Relaxed point defects in ZnSnO3 (R3c)

Each is one defect in a periodic cell, named by the atoms that it adds and removes. Nearby atoms may have rearranged, and its site needn't be the most stable one. Unless it was free, the lattice is the bulk crystal's, which may come from another functional.

One interstitial Mn atom (MnO48Sn16Zn16, charge +3, atomic moments summing to 3.9 μB), loosely relaxed in r2SCAN:
81
Lattice="-5.2697 -9.1274 0 -10.5394 0 0 -5.2697 -3.0425 -9.3479" pbc="T T T"
Zn -13.194 -7.619 -9.329
Zn -7.914 -7.622 -9.343
Zn -10.538 -3.037 -9.326
Sn -13.191 -10.662 -8.678
Sn -18.417 -10.632 -8.684
Sn -15.803 -6.132 -8.67
Sn -10.539 -6.082 -8.431
O -9.695 -10.705 -7.76
O -14.959 -4.503 -7.777
O -14.959 -10.829 -7.684
O -17.691 -9.006 -7.683
O -14.756 -7.581 -7.677
O -6.914 -3.054 -7.745
O -12.42 -9.119 -7.581
O -9.438 -7.536 -7.617
O -12.345 -6.301 -7.608
O -6.971 -6.211 -7.566
O -9.792 -4.423 -7.615
O -12.161 -2.946 -7.623
Zn -15.807 -9.144 -7.056
Zn -10.526 -9.057 -7.077
Zn -13.114 -4.578 -7.052
Zn -7.938 -4.587 -7.04
Sn -5.222 -3.051 -6.677
Sn -13.198 -7.642 -6.284
Sn -7.865 -7.627 -6.281
Sn -10.515 -3.021 -6.288
O -11.364 -7.829 -5.362
O -11.558 -4.528 -5.362
O -14.084 -3.188 -5.352
O -16.517 -10.532 -5.334
O -14.214 -9.078 -5.297
O -8.954 -9.113 -5.321
O -16.645 -7.806 -5.315
O -13.935 -5.978 -5.308
O -8.608 -5.962 -5.336
O -8.69 -3.22 -5.316
O -11.208 -10.81 -5.174
O -6.103 -4.349 -5.175
Zn -18.374 -10.653 -4.793
Zn -13.204 -10.628 -4.692
Zn -15.812 -6.156 -4.727
Zn -10.517 -6.111 -4.685
Sn -10.524 -9.088 -3.952
Sn -13.104 -4.605 -3.989
Mn -5.216 -3.064 -4.047
Sn -15.81 -9.137 -3.949
Sn -7.956 -4.587 -3.925
O -12.317 -9.352 -3.027
O -7.094 -9.328 -3.015
O -15.059 -7.465 -3.005
O -9.758 -7.485 -3.009
O -12.122 -6.075 -3.017
O -6.826 -6.016 -3.022
O -9.738 -4.735 -3.002
O -4.43 -4.514 -2.986
O -12.453 -2.93 -3.04
O -4.393 -1.621 -2.98
O -9.489 -1.484 -2.99
O -7.073 -3.027 -2.883
Zn -13.166 -7.64 -2.376
Zn -7.882 -7.612 -2.356
Zn -10.565 -3.047 -2.352
Zn -5.344 -3.058 -1.685
Sn -10.54 -6.096 -1.621
Sn -5.275 -6.094 -1.625
Sn -2.645 -1.554 -1.642
Sn -7.913 -1.534 -1.611
O -8.688 -9.051 -0.705
O -13.92 -8.994 -0.708
O -11.572 -7.579 -0.687
O -6.337 -7.574 -0.711
O -8.737 -6.253 -0.675
O -14.012 -6.227 -0.71
O -11.322 -4.472 -0.665
O -8.94 -3.026 -0.684
O -11.383 -1.736 -0.706
O -5.988 -4.541 -0.488
O -3.665 -2.946 -0.526
O -6.196 -1.693 -0.487
Zn -15.818 -9.156 -0.352

One interstitial Mn atom (MnO48Sn16Zn16, charge +1, atomic moments summing to 4 μB), loosely relaxed in r2SCAN:
81
Lattice="-5.2697 -9.1274 0 -10.5394 0 0 -5.2697 -3.0425 -9.3479" pbc="T T T"
Zn -13.194 -7.606 -9.329
Zn -7.926 -7.622 -9.332
Zn -10.546 -3.049 -9.329
Sn -18.431 -10.64 -8.674
Sn -13.213 -10.639 -8.676
Sn -15.824 -6.121 -8.675
Sn -10.554 -6.088 -8.429
O -9.719 -10.733 -7.773
O -14.994 -4.484 -7.777
O -6.941 -3.047 -7.779
O -14.983 -10.817 -7.675
O -17.7 -9.013 -7.676
O -14.783 -7.567 -7.677
O -12.449 -9.065 -7.623
O -9.483 -7.574 -7.615
O -12.374 -6.271 -7.612
O -7.023 -6.239 -7.617
O -9.802 -4.421 -7.612
O -12.181 -2.96 -7.622
Zn -15.822 -9.134 -7.04
Zn -10.568 -9.107 -7.015
Zn -13.161 -4.565 -7.01
Zn -7.932 -4.591 -7.016
Sn -5.281 -3.045 -6.64
Sn -13.215 -7.622 -6.283
Sn -7.894 -7.628 -6.284
Sn -10.546 -3.019 -6.282
O -11.279 -10.629 -5.326
O -16.559 -10.531 -5.324
O -14.243 -9.074 -5.323
O -8.954 -9.103 -5.315
O -16.662 -7.796 -5.323
O -11.393 -7.783 -5.348
O -13.963 -5.966 -5.315
O -8.664 -5.974 -5.345
O -11.595 -4.512 -5.342
O -6.254 -4.447 -5.319
O -14.118 -3.191 -5.325
O -8.733 -3.2 -5.319
Zn -18.416 -10.656 -4.736
Zn -13.203 -10.616 -4.728
Zn -15.846 -6.125 -4.729
Zn -10.553 -6.09 -4.679
Mn -5.283 -3.046 -4.056
Sn -15.821 -9.134 -3.953
Sn -10.544 -9.081 -3.956
Sn -13.148 -4.6 -3.957
Sn -7.964 -4.586 -3.956
O -12.34 -9.331 -3.019
O -7.089 -9.305 -3.004
O -15.069 -7.48 -3.003
O -9.772 -7.468 -3.009
O -12.139 -6.076 -3.009
O -6.85 -6.018 -3.021
O -9.746 -4.723 -3.008
O -12.467 -2.918 -3.019
O -9.498 -1.487 -3.005
O -4.41 -4.623 -2.912
O -7.081 -3.015 -2.912
O -4.356 -1.509 -2.918
Zn -13.187 -7.633 -2.359
Zn -7.898 -7.599 -2.361
Zn -10.573 -3.038 -2.357
Zn -5.28 -3.055 -1.72
Sn -10.553 -6.09 -1.626
Sn -5.274 -6.088 -1.627
Sn -7.916 -1.538 -1.627
Sn -2.658 -1.52 -1.629
O -13.925 -9.003 -0.705
O -8.699 -9.014 -0.689
O -11.572 -7.579 -0.673
O -6.347 -7.559 -0.706
O -14.011 -6.241 -0.688
O -8.754 -6.23 -0.675
O -11.335 -4.468 -0.67
O -8.952 -3.023 -0.688
O -11.386 -1.718 -0.708
O -5.998 -4.514 -0.505
O -3.658 -2.935 -0.504
O -6.189 -1.7 -0.506
Zn -15.823 -9.137 -0.299

One interstitial Mn atom (MnO48Sn16Zn16, charge +5, atomic moments summing to 3.8 μB), loosely relaxed in r2SCAN:
81
Lattice="-5.2697 -9.1274 0 -10.5394 0 0 -5.2697 -3.0425 -9.3479" pbc="T T T"
Zn -15.808 -12.152 -9.318
Zn -18.431 -7.614 -9.314
Zn -13.189 -7.616 -9.318
Sn -13.203 -10.652 -8.671
Sn -18.425 -10.622 -8.669
Sn -15.788 -6.119 -8.675
Sn -10.538 -6.085 -8.419
O -9.721 -10.701 -7.774
O -14.954 -4.486 -7.772
O -6.957 -3.071 -7.762
O -14.997 -10.827 -7.703
O -17.688 -8.987 -7.693
O -14.75 -7.577 -7.693
O -12.431 -9.116 -7.577
O -9.434 -7.538 -7.624
O -12.353 -6.32 -7.63
O -6.977 -6.212 -7.586
O -9.833 -4.399 -7.625
O -12.228 -2.934 -7.564
Zn -10.535 -9.042 -7.084
Zn -13.113 -4.615 -7.082
Zn -7.978 -4.603 -7.069
Zn -15.812 -9.129 -7.031
Sn -5.27 -3.042 -6.705
Sn -13.208 -7.626 -6.271
Sn -7.878 -7.629 -6.271
Sn -10.545 -3.013 -6.27
O -11.371 -7.811 -5.371
O -8.629 -5.943 -5.373
O -11.616 -4.509 -5.364
O -16.537 -10.519 -5.323
O -14.241 -9.068 -5.32
O -8.974 -9.117 -5.325
O -16.649 -7.805 -5.324
O -13.949 -5.927 -5.333
O -8.701 -3.22 -5.33
O -6.095 -4.326 -5.171
O -3.752 -3.119 -5.17
O -5.969 -1.694 -5.171
Zn -18.382 -10.617 -4.726
Zn -13.238 -10.617 -4.72
Zn -15.814 -6.16 -4.72
Zn -10.539 -6.09 -4.683
Mn -5.271 -3.045 -4.059
Sn -10.536 -9.063 -3.955
Sn -13.121 -4.605 -3.956
Sn -7.964 -4.595 -3.952
Sn -15.806 -9.13 -3.94
O -12.331 -9.333 -3.042
O -7.104 -9.321 -3.018
O -9.76 -7.467 -3.012
O -15.063 -7.443 -3.014
O -12.129 -6.081 -3.017
O -6.836 -6.017 -3.038
O -9.738 -4.722 -3.016
O -4.466 -4.474 -2.998
O -6.909 -3.029 -2.993
O -12.461 -2.915 -3.044
O -4.438 -1.633 -2.992
O -9.453 -1.501 -3.018
Zn -10.557 -3.04 -2.35
Zn -13.177 -7.628 -2.344
Zn -7.891 -7.603 -2.347
Zn -5.265 -3.049 -1.661
Sn -10.542 -6.09 -1.625
Sn -5.292 -6.085 -1.626
Sn -7.885 -1.51 -1.631
Sn -2.623 -1.549 -1.634
O -13.912 -8.969 -0.728
O -8.696 -9.033 -0.729
O -11.575 -7.573 -0.675
O -6.35 -7.568 -0.711
O -14.004 -6.207 -0.723
O -8.727 -6.244 -0.684
O -11.307 -4.447 -0.686
O -8.9 -3.018 -0.716
O -11.348 -1.724 -0.723
O -5.985 -4.52 -0.5
O -3.628 -2.928 -0.497
O -6.18 -1.679 -0.501
Zn -15.808 -9.131 -0.363

One interstitial Mn atom (MnO48Sn16Zn16, charge +2, atomic moments summing to 4.8 μB), loosely relaxed in r2SCAN:
81
Lattice="-5.2697 -9.1274 0 -10.5394 0 0 -5.2697 -3.0425 -9.3479" pbc="T T T"
Zn -18.443 -7.629 -9.338
Zn -13.177 -7.617 -9.331
Zn -10.522 -3.057 -9.334
Sn -18.411 -10.648 -8.676
Sn -13.192 -10.647 -8.676
Sn -15.804 -6.126 -8.677
Sn -10.533 -6.097 -8.43
O -9.695 -10.747 -7.768
O -14.979 -4.494 -7.77
O -6.923 -3.048 -7.768
O -14.961 -10.825 -7.674
O -17.685 -9.022 -7.675
O -14.762 -7.566 -7.673
O -12.432 -9.073 -7.622
O -9.466 -7.575 -7.609
O -12.346 -6.28 -7.608
O -7.003 -6.248 -7.618
O -9.787 -4.434 -7.607
O -12.162 -2.963 -7.619
Zn -15.804 -9.137 -7.047
Zn -10.549 -9.116 -7.023
Zn -13.14 -4.574 -7.024
Zn -7.914 -4.6 -7.021
Sn -5.263 -3.055 -6.64
Sn -13.195 -7.627 -6.285
Sn -7.875 -7.635 -6.287
Sn -10.527 -3.026 -6.285
O -11.255 -10.646 -5.327
O -16.533 -10.54 -5.322
O -14.224 -9.074 -5.321
O -8.935 -9.11 -5.31
O -16.649 -7.805 -5.32
O -11.379 -7.796 -5.342
O -13.942 -5.97 -5.313
O -8.639 -5.982 -5.341
O -11.579 -4.515 -5.34
O -6.229 -4.443 -5.318
O -14.112 -3.196 -5.323
O -8.718 -3.209 -5.313
Zn -18.39 -10.662 -4.745
Zn -13.188 -10.62 -4.74
Zn -15.83 -6.133 -4.741
Zn -10.532 -6.098 -4.681
Sn -15.801 -9.139 -3.953
Sn -10.521 -9.089 -3.959
Sn -13.129 -4.61 -3.959
Sn -7.946 -4.594 -3.959
Mn -5.261 -3.049 -4.043
O -12.314 -9.348 -3.025
O -7.065 -9.313 -3
O -15.048 -7.489 -3.001
O -9.753 -7.479 -3.007
O -12.119 -6.08 -3.008
O -6.825 -6.017 -3.023
O -9.723 -4.732 -3.008
O -12.457 -2.928 -3.024
O -9.479 -1.49 -3.001
O -4.386 -4.627 -2.909
O -7.062 -3.027 -2.911
O -4.338 -1.51 -2.911
Zn -13.162 -7.647 -2.36
Zn -7.876 -7.605 -2.361
Zn -10.558 -3.046 -2.362
Zn -5.265 -3.065 -1.71
Sn -10.533 -6.098 -1.626
Sn -5.252 -6.097 -1.629
Sn -7.899 -1.546 -1.63
Sn -2.637 -1.527 -1.631
O -13.901 -9.013 -0.706
O -8.672 -9.025 -0.684
O -11.552 -7.586 -0.673
O -6.325 -7.563 -0.705
O -13.995 -6.249 -0.685
O -8.736 -6.243 -0.676
O -11.311 -4.474 -0.672
O -8.931 -3.027 -0.686
O -11.37 -1.725 -0.708
O -5.977 -4.525 -0.504
O -3.64 -2.94 -0.506
O -6.175 -1.709 -0.506
Zn -15.801 -9.143 -0.307

One interstitial Mn atom (MnO48Sn16Zn16, charge +4, atomic moments summing to 2.9 μB), loosely relaxed in r2SCAN:
81
Lattice="-5.2697 -9.1274 0 -10.5394 0 0 -5.2697 -3.0425 -9.3479" pbc="T T T"
Zn -18.429 -7.635 -9.333
Zn -13.189 -7.62 -9.335
Zn -10.523 -3.043 -9.334
Sn -13.204 -10.658 -8.677
Sn -18.416 -10.633 -8.676
Sn -15.788 -6.13 -8.677
Sn -10.532 -6.096 -8.425
O -9.703 -10.712 -7.758
O -14.945 -4.503 -7.764
O -6.949 -3.069 -7.758
O -14.979 -10.837 -7.687
O -17.687 -9.003 -7.687
O -14.744 -7.576 -7.687
O -12.421 -9.137 -7.563
O -9.428 -7.545 -7.622
O -12.339 -6.328 -7.622
O -6.951 -6.208 -7.555
O -9.826 -4.415 -7.62
O -12.223 -2.941 -7.557
Zn -15.804 -9.139 -7.064
Zn -10.525 -9.055 -7.084
Zn -13.1 -4.625 -7.084
Zn -7.971 -4.609 -7.08
Sn -5.262 -3.054 -6.708
Sn -13.199 -7.641 -6.281
Sn -7.862 -7.635 -6.28
Sn -10.536 -3.016 -6.279
O -11.371 -7.82 -5.358
O -8.623 -5.965 -5.356
O -11.6 -4.513 -5.355
O -16.531 -10.539 -5.308
O -14.23 -9.071 -5.312
O -8.968 -9.122 -5.321
O -16.647 -7.812 -5.311
O -13.932 -5.937 -5.328
O -8.692 -3.232 -5.325
O -6.084 -4.337 -5.169
O -14.283 -3.128 -5.168
O -5.96 -1.705 -5.167
Zn -18.374 -10.622 -4.722
Zn -13.233 -10.624 -4.726
Zn -15.799 -6.174 -4.726
Zn -10.53 -6.101 -4.684
Mn -5.262 -3.056 -4.056
Sn -10.53 -9.071 -3.952
Sn -13.108 -4.615 -3.953
Sn -7.959 -4.608 -3.951
Sn -15.802 -9.14 -3.945
O -12.318 -9.347 -3.034
O -7.092 -9.334 -3.012
O -15.058 -7.453 -3.014
O -9.756 -7.479 -3.006
O -12.12 -6.081 -3.006
O -6.825 -6.018 -3.032
O -9.724 -4.731 -3.006
O -4.456 -4.484 -3
O -6.9 -3.04 -2.995
O -12.457 -2.926 -3.034
O -4.431 -1.643 -2.995
O -9.445 -1.5 -3.015
Zn -13.171 -7.635 -2.353
Zn -7.884 -7.612 -2.357
Zn -10.547 -3.044 -2.358
Zn -5.259 -3.062 -1.66
Sn -10.534 -6.097 -1.615
Sn -5.286 -6.099 -1.619
Sn -2.618 -1.553 -1.622
Sn -7.885 -1.515 -1.621
O -8.684 -9.051 -0.718
O -13.907 -8.988 -0.711
O -11.565 -7.584 -0.672
O -6.342 -7.578 -0.708
O -8.73 -6.253 -0.676
O -14.014 -6.225 -0.714
O -11.304 -4.462 -0.673
O -8.904 -3.021 -0.72
O -11.349 -1.732 -0.711
O -5.982 -4.534 -0.498
O -3.625 -2.939 -0.498
O -6.181 -1.699 -0.499
Zn -15.802 -9.144 -0.367
